Relaxed structures: amorphous SiO2/HfO2 with an oxide layer of 75% Tc and 25% Ti

Each slab has the added oxide between SiO2 below and HfO2 above. Learned potentials melted, quenched and relaxed it. DFT then relaxed only its middle, for up to 12 steps.

A slab (Hf24O121Si24Tc6Ti2), relaxed in r2SCAN:
177
Lattice="10.5 0 0 0 10.5 0 0 0 32" pbc="T T F"
O 8.393 4.509 5.421
O 8.244 7.063 5.411
O 7.973 9.884 5.496
O 0.347 5.81 5.632
O 7.394 2.097 5.763
O 5.726 4.216 5.896
O 3.001 4.612 5.925
Si 9.213 5.822 5.947
O 9.852 1.128 6.099
Si 7.237 3.66 6.2
Si 8.248 0.815 6.272
O 0.649 3.451 6.343
Si 8.273 8.459 6.252
Si 1.443 4.853 6.436
O 4.195 2.248 6.532
Si 4.308 3.884 6.619
O 9.821 8.393 6.689
Si 0.405 1.994 6.979
O 1.873 1.411 7.23
O 1.326 9.439 7.499
Si 3.43 1.327 7.62
O 9.158 5.789 7.574
O 7.431 8.527 7.668
O 3.8 10.243 7.724
O 7.784 0.582 7.825
O 7.485 3.846 7.812
O 1.698 5.361 7.966
Si 0.031 8.687 8.092
O 4.382 4.26 8.223
O 3.086 7.684 8.287
Si 2.68 9.255 8.347
O 10.147 2.132 8.375
Si 8.338 4.94 8.67
Si 7.905 9.722 8.706
Si 1.965 6.646 8.905
O 0.535 7.417 8.962
O 9.495 9.501 9.036
O 3.798 1.893 9.092
O 6.296 2.379 9.418
Si 4.824 3.124 9.355
O 7.492 6.061 9.524
O 8.53 3.867 9.875
O 2.589 9.514 9.948
Si 10.285 2.288 10.045
O 6.946 9.842 9.976
O 2.468 6.112 10.313
Si 7.602 2.588 10.366
O 8.859 1.577 10.527
O 0.989 1.356 10.621
O 0.184 3.733 10.817
O 4.738 3.876 10.761
Si 7.505 6.245 11.155
O 4.846 9.238 11.449
Si 6.471 9.228 11.401
Si 3.216 9.337 11.437
O 7.129 7.763 11.501
O 8.975 5.814 11.639
O 6.979 2.87 11.835
Si 2.31 6.392 11.892
Si 5.767 3.933 12.026
Si 10.185 4.792 11.994
O 6.409 5.404 11.997
Si 1.744 1.453 12.07
O 2.613 7.977 12.132
O 2.725 0.163 12.222
O 2.61 2.82 12.171
O 0.848 5.876 12.338
O 7.142 10.078 12.609
O 3.328 5.442 12.696
Si 3.273 3.888 13.2
O 0.643 1.466 13.274
O 4.878 3.558 13.313
O 9.784 3.919 13.301
Ti 7.843 10.153 14.283
Ti 10.049 2.447 14.352
O 8.588 1.268 14.624
O 2.466 3.794 14.565
O 9.502 9.091 14.637
O 1.709 9.879 14.653
O 7.107 4.073 15.03
O 6.582 9.436 15.294
Tc 0.442 9.425 15.634
O 5.999 6.578 15.836
O 0.4 2.915 15.863
O 4.48 4.1 15.957
Tc 6.029 4.792 16.098
O 3.056 1.415 16.314
Hf 2.3 3.517 16.497
O 1.092 8.082 16.594
O 0.116 0.192 16.671
Hf 6.081 8.308 16.949
O 8.999 5.34 17.131
O 2.344 5.378 17.154
O 8.083 8.594 17.233
O 4.994 10.188 17.318
O 6.479 4.39 17.664
Tc 3.74 0.828 17.823
O 4.173 7.558 17.992
O 8.691 2.803 18.133
Hf 2.139 7.033 18.069
O 3.609 2.767 18.188
O 0.705 3.753 18.282
Tc 9.563 4.196 18.326
Hf 8.623 7.203 18.413
O 2.461 10.434 18.443
O 6.62 6.924 18.487
O 0.163 6.614 18.649
O 4.711 1.096 19.471
O 8.122 0.568 19.591
O 0.203 1.486 19.799
O 9.087 4.999 19.887
Hf 5.019 7.091 19.894
O 4.079 5.145 19.969
Hf 4.786 3.166 20.131
O 2.087 7.313 20.14
O 9.041 7.938 20.199
O 6.552 3.876 20.269
O 6.353 8.658 20.323
O 3.951 8.909 20.304
O 2.589 2.286 20.664
Hf 0.214 6.583 20.788
Hf 5.328 10.243 21.004
O 6.617 6.293 21.128
Tc 8.027 1.097 21.165
Tc 1.152 1.527 21.184
O 6.283 1.638 21.226
O 1.176 4.92 21.168
O 8.582 2.755 21.287
Hf 7.753 4.739 21.602
O 1.62 10.387 21.683
Hf 3.02 5.099 21.776
Hf 7.654 7.963 21.769
O 9.555 0.348 21.932
Hf 2.706 8.572 21.897
O 4.259 3.501 22.049
O 3.968 6.875 22.098
O 7.202 10.1 22.099
O 9.075 6.319 22.214
O 0.461 2.599 22.343
O 0.926 7.542 22.454
O 4.262 9.986 22.581
O 6.362 7.586 23.343
O 8.693 8.54 23.513
O 8.027 4.336 23.61
O 2.962 4.941 23.842
Hf 9.387 10.471 23.916
O 2.98 1.562 24.001
O 5.593 1.56 23.951
O 8.3 1.664 23.979
O 5.49 5.006 23.96
O 3.03 8.411 23.966
O 0.208 5.034 24.184
Hf 10.039 7.03 24.167
Hf 4.47 3.288 24.337
Hf 9.638 3.232 24.444
Hf 4.576 6.821 24.367
O 0.28 1.375 24.509
Hf 4.377 0.001 24.68
O 0.302 8.979 24.714
Hf 7.151 8.243 25.039
O 5.175 8.769 25.169
Hf 7.062 4.934 25.363
O 8.455 6.667 25.375
Hf 6.93 1.621 25.515
Hf 1.756 5.037 25.487
O 7.89 10.142 25.478
Hf 1.855 1.757 25.648
Hf 1.996 8.383 25.624
O 5.824 3.373 25.845
O 3.103 3.358 25.878
O 3.181 6.649 25.886
O 6.025 6.609 25.865
O 0.727 6.792 25.928
O 8.299 3.291 25.997
O 0.625 3.367 26.049
O 2.557 10.338 26.072
O 5.314 0.678 26.255

A slab (Hf24O121Si24Tc6Ti2), relaxed in r2SCAN:
177
Lattice="10.5 0 0 0 10.5 0 0 0 32" pbc="T T F"
O 4.413 2.258 5.464
O 3.94 5.146 5.514
O 2.058 3.404 5.653
O 4.41 7.723 5.768
O 2.868 0.084 5.925
O 1.858 6.798 5.923
O 5.436 10.142 5.855
Si 3.628 3.621 5.998
O 9.622 7.086 5.972
O 7.02 7.79 6.13
Si 4.308 0.776 6.213
O 0.536 1.276 6.161
Si 3.434 6.524 6.25
O 0.703 9.109 6.342
Si 5.616 8.594 6.419
O 10.113 3.799 6.493
Si 0.883 2.815 6.582
O 7.891 5.193 6.603
Si 0.564 7.515 6.6
Si 8.194 6.815 6.723
Si 1.424 10.497 6.661
O 8.135 2.381 7.314
Si 8.693 3.921 7.267
O 3.928 3.719 7.587
O 4.317 1.161 7.804
O 3.536 6.479 7.86
O 5.439 8.671 8.036
O 1.507 2.741 8.098
O 0.491 7.145 8.196
O 1.609 0.13 8.283
O 6.822 0.281 8.332
O 8.406 7.182 8.304
Si 4.563 2.6 8.541
Si 7.302 1.797 8.598
O 6.127 2.892 8.639
O 8.848 4.271 8.827
Si 1.221 1.483 9.085
Si 9.74 7.282 9.242
Si 6.03 9.64 9.186
O 10.135 1.55 9.286
Si 3.66 6.545 9.439
O 5.239 6.558 9.913
O 9.829 8.739 9.949
O 7.819 1.719 10.146
O 4.085 2.656 10.057
O 3.046 5.213 10.14
O 2.784 7.767 10.095
O 7.075 8.927 10.195
O 4.825 10.151 10.162
Si 8.824 4.686 10.377
O 9.688 6.093 10.385
O 1.864 1.577 10.569
Si 9.343 1.796 10.67
O 7.305 5.008 10.877
O 9.481 3.378 11.171
Si 6.032 5.966 11.221
Si 3.167 2.225 11.3
Si 9.969 9.345 11.457
O 9.816 0.496 11.564
Si 3.272 5.104 11.747
Si 2.371 7.978 11.671
Si 7.105 8.707 11.806
Si 4.568 10.132 11.78
O 0.913 8.704 11.925
O 4.878 5.196 12.083
O 6.591 7.202 12.113
O 3.953 1.095 12.169
O 2.814 3.585 12.155
O 3.506 8.994 12.236
O 8.65 8.846 12.3
O 2.514 6.457 12.352
O 6.028 9.771 12.451
O 1.182 1.413 14.086
O 9.118 2.312 14.494
O 0.89 7.757 14.723
O 4.803 8.303 14.917
O 7.439 7.661 15.079
Tc 10.471 1.644 15.239
O 10.072 0.151 15.909
O 1.735 5.388 15.992
Tc 6.074 8.036 15.961
O 6.615 4.03 16.21
Tc 0.856 6.914 16.162
O 2.699 10.161 16.333
O 0.611 2.75 16.537
O 3.896 4.234 16.536
O 9.704 6.569 16.64
O 6.335 9.418 16.856
O 5.534 6.554 17.039
Tc 5.426 4.741 17.127
O 1.62 7.808 17.373
O 8.465 2.529 17.467
Hf 1.906 3.928 17.531
O 5.973 1.599 17.798
O 2.858 1.945 17.756
Tc 2.764 0.215 17.907
Tc 7.496 1.663 18.509
O 0.562 5.029 18.54
O 8.234 0.079 18.574
Ti 9.291 6.202 18.608
O 4.176 9.978 18.606
O 5.459 4.256 18.747
O 1.287 10.25 18.68
O 8.261 7.678 18.753
O 8.199 4.906 18.875
O 2.846 4.076 19.254
O 7.393 2.613 20.02
Hf 7.851 9.131 20.079
O 5.977 8.227 20.271
O 6.393 0.256 20.495
O 2.882 0.795 20.528
O 9.812 6.122 20.488
O 2.83 6.18 20.549
O 9.894 8.864 20.542
O 10.016 1.015 20.626
Hf 1.173 4.891 20.608
O 2.721 8.814 20.632
Hf 4.285 4.671 20.785
O 6.271 5.397 20.829
Hf 4.559 9.717 20.804
Hf 1.029 10.06 20.906
Hf 8.248 4.559 20.974
O 10.158 3.6 21.204
O 4.889 2.916 21.555
O 2.475 3.765 21.708
Hf 6.528 1.679 21.99
Hf 6.226 7.084 22.02
O 7.911 8.306 21.968
Hf 3.055 1.936 22.099
Ti 9.689 1.899 22.102
Hf 2.74 7.417 22.128
Hf 9.827 7.459 22.106
O 7.974 3.096 22.322
O 4.59 8.378 22.347
O 1.019 6.022 22.431
O 1.018 8.619 22.447
O 4.665 0.567 22.51
O 1.119 0.937 22.521
O 4.456 5.825 22.529
O 8.178 5.893 22.532
O 8.216 0.633 22.55
O 2.848 1.815 24.19
O 6.35 1.813 24.188
O 9.85 1.813 24.188
O 2.849 7.066 24.198
O 6.348 7.064 24.192
O 9.854 7.063 24.195
O 2.851 4.54 24.39
O 6.35 4.539 24.389
O 9.852 4.538 24.388
O 2.851 9.788 24.387
O 6.351 9.787 24.385
O 9.855 9.786 24.387
Hf 1.102 0.402 24.674
Hf 4.601 0.402 24.673
Hf 8.104 0.401 24.672
Hf 1.101 5.654 24.682
Hf 4.601 5.654 24.681
Hf 8.102 5.652 24.679
Hf 2.85 3.066 25.776
Hf 6.35 3.064 25.774
Hf 9.851 3.064 25.774
Hf 2.851 8.319 25.78
Hf 6.352 8.317 25.776
Hf 9.853 8.316 25.778
O 1.098 1.77 26.147
O 4.603 1.771 26.144
O 8.101 1.772 26.142
O 8.099 7.024 26.147
O 1.101 4.211 26.204
O 4.6 4.212 26.204
O 8.101 4.212 26.202
O 1.099 7.021 26.156
O 4.606 7.023 26.152
O 1.104 9.463 26.203
O 4.601 9.465 26.2
O 8.103 9.464 26.199

A slab (Hf24O121Si24Tc6Ti2), relaxed in r2SCAN:
177
Lattice="10.5 0 0 0 10.5 0 0 0 32" pbc="T T F"
O 0.461 9.756 5.393
O 0.655 1.933 5.498
O 9.621 7.134 5.588
O 3.019 0.403 5.825
O 9.746 4.379 5.892
Si 1.363 0.512 6.002
Si 9.87 8.713 6.086
O 8.379 9.39 6.076
Si 10.28 2.947 6.483
Si 9.252 5.818 6.536
O 5.738 10.232 6.505
O 7.651 5.815 6.941
O 3.642 8.702 6.944
Si 4.124 10.233 6.883
O 8.962 2.128 7.021
O 4.944 6.432 7.019
Si 7.14 9.61 7.133
O 2.16 6.698 7.482
O 0.056 8.493 7.539
O 1.25 0.537 7.618
Si 6.43 6.566 7.734
Si 3.674 7.267 7.654
O 0.745 3.134 7.798
O 6.796 8.162 7.797
O 10.139 5.967 7.892
Si 0.728 7.141 8.134
O 7.773 0.113 8.247
O 4.055 0.388 8.376
Si 8.644 1.46 8.473
Si 0.999 1.764 8.655
O 3.961 7.389 9.249
O 6.143 5.999 9.255
O 10.044 1.264 9.431
O 7.8 2.487 9.421
O 1.283 7.564 9.641
O 2.169 1.686 9.741
O 6.453 1.939 9.655
Si 3.469 0.614 9.867
Si 2.783 8.023 10.238
O 2.86 9.662 10.288
O 8.099 5.777 10.733
O 4.596 1.278 10.792
Si 6.49 6.004 10.816
O 7.985 0.284 10.861
Si 9.502 0.655 11.095
Si 6.309 1.008 11.1
O 0.06 10.012 11.506
O 5.827 4.738 11.565
O 6.225 7.403 11.637
O 3.128 7.448 11.673
O 5.868 10.032 11.735
O 9.133 7.956 11.797
Si 8.951 6.356 11.933
O 10.388 5.614 11.98
O 9.534 1.928 12.058
O 6.789 2.148 12.293
Si 6.08 8.713 12.62
Si 10.246 8.806 12.609
Si 8.258 2.207 13.067
O 0.826 7.721 13.137
O 3.899 2.779 13.245
Ti 5.378 4.02 13.204
O 2.233 5.472 13.29
Si 0.77 6.062 13.283
O 8.176 6.078 13.353
Ti 3.538 6.824 13.381
O 1.685 1.098 13.535
O 4.843 8.413 13.64
O 7.297 9.045 13.64
O 8.703 3.592 13.713
O 4.803 5.532 13.831
O 9.767 9.55 13.956
O 8.146 1.065 14.186
Tc 3.038 1.674 14.329
Si 8.857 5.043 14.411
Si 8.295 9.989 14.471
O 10.398 5.527 14.57
O 4.035 0.315 14.823
O 6.205 3.48 14.774
O 2.958 7.519 14.913
O 2.535 2.5 15.693
Hf 4.188 8.837 15.68
O 8.066 5.016 15.804
O 8.136 9.841 16.066
Si 6.706 4.186 16.154
O 6.065 8.265 16.192
O 2.344 9.519 16.656
O 5.58 5.166 16.766
O 0.987 7.08 16.934
O 8.758 7.367 17
O 7.116 3.108 17.318
Tc 7.572 8.478 17.272
O 3.669 7.645 17.437
O 4.75 10.261 17.51
Tc 1.742 8.281 17.788
O 0.432 3.041 18.054
Hf 5.043 6.412 18.201
O 4.394 2.409 18.308
O 0.391 9.323 18.414
O 6.553 7.529 18.551
O 8.087 9.581 18.667
Tc 4.448 0.751 18.881
Hf 6.41 2.969 19.103
O 2.158 4.854 19.276
Tc 0.661 3.958 19.429
O 2.048 7.598 19.421
O 5.819 4.801 19.517
O 9.787 5.032 19.539
O 2.93 0.094 19.574
O 6.036 0.856 19.601
Hf 9.616 9.46 19.97
O 4.338 6.776 20.145
O 7.735 2.751 20.531
O 0.825 2.628 20.727
O 10.441 7.858 20.772
O 5.762 8.96 20.799
O 3.967 2.001 20.984
Hf 2.537 6.292 20.998
O 7.611 6.658 20.998
O 0.334 10.454 21.167
Hf 5.784 5.914 21.288
Hf 2.199 0.948 21.369
Hf 9.422 6.193 21.515
O 0.897 5.13 21.574
O 8.267 9.426 21.69
O 3.777 4.998 21.906
Tc 6.649 8.875 22.218
O 6.159 4.321 22.361
Hf 7.689 2.934 22.505
O 9.109 4.483 22.533
Hf 4.354 3.162 22.555
O 2.157 7.366 22.642
Hf 0.784 8.778 22.612
Hf 0.408 3.457 22.677
O 2.332 10.071 22.676
O 5.962 7.294 22.926
O 9.511 2.034 23.017
O 2.298 2.39 22.951
O 5.963 1.999 23.064
O 9.685 7.331 23.095
O 5.976 10.041 23.177
O 0.684 3.286 24.698
O 4.181 3.287 24.695
O 7.682 3.288 24.695
O 0.686 8.539 24.691
O 4.184 8.537 24.693
O 7.686 8.539 24.692
O 0.683 0.759 24.891
O 4.183 0.76 24.888
O 7.685 0.762 24.889
O 0.68 6.01 24.892
O 4.184 6.011 24.89
O 7.681 6.01 24.89
Hf 2.433 1.874 25.179
Hf 5.934 1.875 25.177
Hf 9.435 1.876 25.18
Hf 2.432 7.124 25.175
Hf 5.933 7.126 25.176
Hf 9.431 7.124 25.177
Hf 0.682 4.538 26.281
Hf 4.182 4.538 26.28
Hf 7.68 4.538 26.279
Hf 0.683 9.786 26.279
Hf 4.183 9.788 26.277
Hf 7.684 9.789 26.277
O 5.932 3.242 26.65
O 2.432 8.493 26.646
O 5.935 8.494 26.647
O 9.433 8.493 26.648
O 2.434 0.434 26.705
O 5.932 0.434 26.702
O 9.432 0.435 26.706
O 2.433 3.243 26.652
O 9.434 3.244 26.652
O 2.432 5.684 26.703
O 5.932 5.684 26.704
O 9.429 5.684 26.706

A slab (Hf24O121Si24Tc6Ti2), relaxed in r2SCAN:
177
Lattice="10.5 0 0 0 10.5 0 0 0 32" pbc="T T F"
O 3.448 8.718 5.37
O 0.634 7.739 5.525
O 6.03 9.548 5.5
O 8.596 8.468 5.859
O 4.009 0.845 5.967
O 7.993 0.663 6.132
Si 2.166 7.961 6.096
Si 4.506 9.771 6.082
O 9.42 3.087 6.25
O 9.349 5.873 6.342
O 2.666 6.396 6.322
Si 7.485 9.611 6.273
O 3.148 3.468 6.434
Si 9.773 7.464 6.415
O 10.472 0.589 6.516
Si 9.185 1.55 6.81
Si 3.411 1.947 7.029
Si 2.521 4.906 7.03
Si 9.834 4.478 7.055
O 0.948 4.583 7.204
O 1.863 9.152 7.21
Si 1.078 0.036 7.572
O 2.069 1.305 7.687
O 4.611 9.432 7.679
O 7.209 9.273 7.836
O 10.144 7.732 7.991
O 4.399 2.02 8.327
O 8.902 1.745 8.41
O 3.348 5.159 8.388
O 9.188 4.302 8.544
Si 5.838 8.989 8.634
O 0.243 10.16 8.912
O 5.655 7.423 9.022
Si 0.148 8.583 9.281
Si 9.128 2.951 9.457
Si 4.092 2.208 9.897
O 1.634 8.239 9.891
Si 3.475 5.061 9.992
O 0.117 2.905 10.088
O 5.646 9.707 10.058
O 4.3 3.734 10.317
O 2.61 1.848 10.437
O 1.947 5.026 10.528
Si 5.955 6.735 10.505
O 9.595 8.386 10.497
O 7.999 2.886 10.636
O 7.363 5.9 10.708
O 4.479 6.088 10.724
O 5.202 1.471 10.763
Si 0.774 4.034 11.071
Si 2.061 8.877 11.346
O 10.012 5.045 11.354
O 1.785 10.465 11.446
Si 5.191 9.163 11.53
O 3.633 8.688 11.614
O 6.08 7.831 11.709
Si 8.556 5.62 11.835
Si 2.082 1.535 12.078
Si 9.866 8.288 12.103
O 1.461 3.122 12.22
Si 7.764 2.858 12.266
Si 5.118 1.344 12.367
O 0.982 8.145 12.359
O 8.963 7.021 12.601
O 5.513 10.283 12.652
O 6.324 2.341 12.844
O 7.966 4.405 12.769
O 9.427 9.705 12.797
O 3.579 1.581 12.854
O 8.898 1.851 12.863
O 0.91 1.055 13.294
Si 9.863 0.673 13.382
O 9.473 0.458 15.012
O 10.382 8.235 15.298
O 7.747 8.751 15.351
Tc 9.237 9.337 15.805
O 1.374 0.144 16.35
O 3.646 7.175 16.594
O 5.53 2.267 16.906
O 4.024 10.095 16.92
O 9.244 9.403 17.544
Tc 2.548 0.082 17.564
O 8.299 2.148 17.593
O 5.447 5.478 17.605
O 8.584 5.169 17.826
O 0.641 3.387 17.942
O 2.404 5.277 17.927
Tc 3.897 6.226 17.937
Ti 9.38 3.547 17.962
O 6.938 0.149 18.052
Tc 6.445 1.879 18.233
O 2.77 1.706 18.342
O 6.953 7.489 18.567
O 2.05 9.455 18.713
Hf 7.083 5.591 19.011
O 6.759 3.463 19.07
Hf 7.753 9.117 19.143
Hf 2.293 3.478 19.15
O 4.087 7.365 19.241
O 5.283 1.327 19.478
O 4.055 4.438 19.49
O 9.453 3.687 19.856
O 9.266 8.196 20.04
O 9.035 0.417 20.071
O 8.323 5.564 20.787
O 0.86 1.553 20.874
O 1.194 4.032 20.862
O 6.533 9.306 20.851
O 3.302 2.593 21.026
O 5.888 6.034 20.967
O 3.744 9.653 21.228
O 3.34 6.112 21.347
O 0.731 9.603 21.259
Tc 9.825 4.475 21.387
Hf 4.516 7.78 21.393
Tc 9.926 0.749 21.5
Hf 4.609 1.001 21.472
O 5.907 2.703 21.521
Hf 4.494 4.338 21.46
O 0.165 6.179 21.481
Ti 9.979 8.069 21.66
O 9.428 2.638 22.005
O 9.283 9.665 22.418
O 8.086 0.946 22.482
Hf 1.849 2.639 22.597
Hf 7.154 6.1 22.611
Hf 1.914 6.06 22.741
O 8.394 7.648 22.711
Hf 7.251 9.528 22.727
Hf 2.134 9.633 22.737
Hf 7.395 2.791 22.822
O 3.071 0.972 22.894
O 8.513 4.552 22.927
O 3.146 7.882 22.927
O 3.092 4.252 22.982
O 5.764 0.583 23.122
O 5.83 7.816 23.056
O 0.531 0.898 23.223
O 0.533 4.33 23.161
O 5.898 4.49 23.193
O 0.712 7.857 23.208
O 1.738 2.602 24.832
O 6.987 2.592 24.833
O 1.74 6.091 24.827
O 6.989 6.094 24.83
O 1.74 9.594 24.831
O 6.99 9.588 24.832
O 4.462 2.592 25.026
O 9.71 2.597 25.023
O 4.464 6.092 25.023
O 9.713 6.094 25.02
O 4.464 9.591 25.023
O 9.715 9.597 25.026
Hf 0.328 0.847 25.316
Hf 5.579 0.841 25.317
Hf 0.331 4.346 25.314
Hf 5.579 4.343 25.316
Hf 0.331 7.843 25.311
Hf 5.582 7.841 25.316
Hf 2.994 2.593 26.415
Hf 8.244 2.594 26.416
Hf 2.995 6.091 26.412
Hf 8.247 6.092 26.413
Hf 2.995 9.59 26.414
Hf 8.245 9.592 26.415
O 1.701 0.849 26.785
O 4.141 0.84 26.839
O 6.951 0.842 26.786
O 9.392 0.845 26.841
O 1.702 4.349 26.789
O 4.144 4.342 26.84
O 6.954 4.346 26.786
O 9.395 4.344 26.839
O 1.703 7.843 26.783
O 4.144 7.841 26.84
O 6.954 7.843 26.79
O 9.395 7.842 26.836

A slab (Hf24O121Si24Tc6Ti2), relaxed in r2SCAN:
177
Lattice="10.5 0 0 0 10.5 0 0 0 32" pbc="T T F"
O 0.962 0.732 5.521
O 6.463 9.793 5.468
O 8.982 10.395 5.529
O 3.79 0.089 5.75
O 8.366 7.775 5.706
O 9.45 2.54 5.77
O 7.145 3.904 5.849
Si 7.912 9.303 6.047
Si 9.97 1.032 6.129
O 9.337 5.275 6.079
O 4.889 5.607 6.152
O 4.597 8.189 6.196
Si 5.062 9.721 6.306
Si 2.286 0.317 6.386
O 4.737 3.018 6.392
Si 8.681 3.822 6.417
Si 5.747 4.28 6.583
Si 9.066 6.73 6.761
Si 4.341 6.861 7.057
O 0.046 7.358 7.091
O 1.889 9.407 7.097
O 2.49 1.681 7.259
O 2.732 6.909 7.402
Si 3.699 2.698 7.582
O 9.979 0.842 7.745
Si 1.471 7.931 7.654
O 7.829 9.237 7.681
O 5.452 10.163 7.845
O 8.748 3.639 8.037
O 8.011 6.479 8.02
O 3.157 4.156 8.122
O 6.177 4.528 8.134
O 5.326 6.929 8.367
Si 6.609 5.971 8.741
Si 6.807 9.943 8.735
O 4.516 2.015 8.8
O 0.675 4.201 8.761
O 7.69 0.734 9.208
Si 9.33 0.807 9.234
O 1.251 8.142 9.226
Si 9.735 3.705 9.31
Si 2.149 4.231 9.396
O 9.735 2.211 9.958
O 6.491 9.062 10.042
O 9.924 10.005 10.009
O 2.414 2.836 10.199
Si 3.913 2.203 10.293
O 6.75 5.858 10.334
O 9.354 4.825 10.402
O 2.371 5.475 10.426
Si 0.325 8.717 10.405
O 9.896 7.474 10.893
O 3.827 0.835 11.11
O 4.818 3.264 11.124
O 4.09 8.565 11.055
Si 5.663 8.83 11.41
Si 9.695 5.975 11.496
O 1.391 9.168 11.54
Si 6.826 6.076 11.943
Si 2.146 5.683 12.047
Si 2.83 8.678 12.091
O 6.262 7.569 12.22
O 0.54 5.547 12.311
O 8.377 6.01 12.433
O 5.75 10.145 12.378
Si 4.361 0.477 12.621
O 2.623 7.139 12.6
O 3.013 4.559 12.838
O 5.979 4.97 12.776
Ti 4.64 3.705 12.85
O 3.296 9.835 13.175
O 4.528 1.875 13.421
O 4.677 4.231 15.033
O 7.733 2.34 15.2
O 5.331 6.852 15.406
O 2.729 6.103 15.621
O 8.192 4.974 15.723
Tc 4.322 5.647 15.907
O 6.995 9.516 16.304
Tc 8.22 3.433 16.369
O 9.84 3.023 16.935
O 3.974 9.962 16.954
O 9.191 0.406 17.354
O 4.41 2.093 17.545
O 7.085 3.328 17.726
O 4.599 5.323 17.68
Tc 7.726 10.035 17.698
O 1.832 1.059 17.787
Tc 3.552 0.721 17.957
O 9.942 5.569 18.549
O 6.991 6.1 18.534
O 1.786 7.071 18.476
O 6.648 0.632 18.577
Hf 0.027 1.803 18.598
O 8.09 8.701 18.623
Tc 5.561 5.764 19.287
O 8.879 2.652 19.421
Tc 0.544 6.492 19.417
O 4.565 7.167 19.545
O 3.915 0.287 19.6
Hf 6.927 2.428 19.691
O 0.771 3.098 19.826
O 5.263 4.004 19.772
O 10.268 0.296 19.931
O 10.305 7.769 20.32
O 1.107 5.482 20.739
Hf 9.777 3.76 21.041
O 7.776 0.982 21.108
O 6.127 5.969 21.061
O 5.487 1.93 21.22
O 7.596 3.621 21.249
O 5.641 9.071 21.419
Ti 9.46 0.25 21.508
O 8.989 5.825 21.509
O 3.112 8.931 21.494
O 2.926 1.958 21.62
O 3.515 5.46 21.587
Hf 4.343 0.202 21.747
Hf 4.269 3.548 21.773
Hf 4.521 7.348 21.803
O 8.745 8.825 21.765
O 9.998 2.02 22.034
Si 9.462 7.334 22.053
O 0.591 0 22.669
O 0.629 3.959 22.716
O 0.502 7.31 22.718
Hf 7.135 2.026 22.846
Hf 7.243 5.326 22.831
Hf 1.419 2.001 22.948
Hf 1.908 5.475 22.893
O 5.748 3.818 23.047
Hf 1.821 8.992 22.997
Hf 7.009 9.116 22.954
O 5.806 0.352 23.179
O 5.931 7.242 23.192
O 3.064 0.159 23.427
O 8.344 0.284 23.435
O 3.005 3.748 23.435
O 8.451 7.149 23.42
O 3.088 7.235 23.405
O 8.357 3.738 23.497
O 7.18 8.984 25.049
O 1.924 1.984 25.066
O 7.177 1.99 25.052
O 1.925 5.474 25.073
O 7.178 5.486 25.052
O 1.927 8.972 25.066
O 4.448 1.986 25.25
O 4.451 8.982 25.246
O 9.702 1.986 25.262
O 4.45 5.484 25.255
O 9.703 5.484 25.265
O 9.706 8.986 25.257
Hf 3.334 0.232 25.543
Hf 8.589 0.236 25.541
Hf 8.587 3.736 25.544
Hf 8.588 7.236 25.54
Hf 3.33 3.734 25.552
Hf 3.333 7.232 25.551
Hf 5.918 1.986 26.635
Hf 5.922 5.486 26.637
Hf 5.921 8.985 26.632
Hf 0.67 1.982 26.653
Hf 0.668 5.481 26.657
Hf 0.67 8.981 26.651
O 1.962 0.227 27.014
O 7.209 0.236 27.002
O 1.961 3.726 27.03
O 7.209 3.74 27.009
O 1.96 7.23 27.025
O 7.21 7.24 27.004
O 4.77 0.236 27.065
O 10.019 0.234 27.078
O 4.77 3.736 27.071
O 10.018 3.733 27.081
O 4.77 7.239 27.071
O 10.017 7.236 27.077
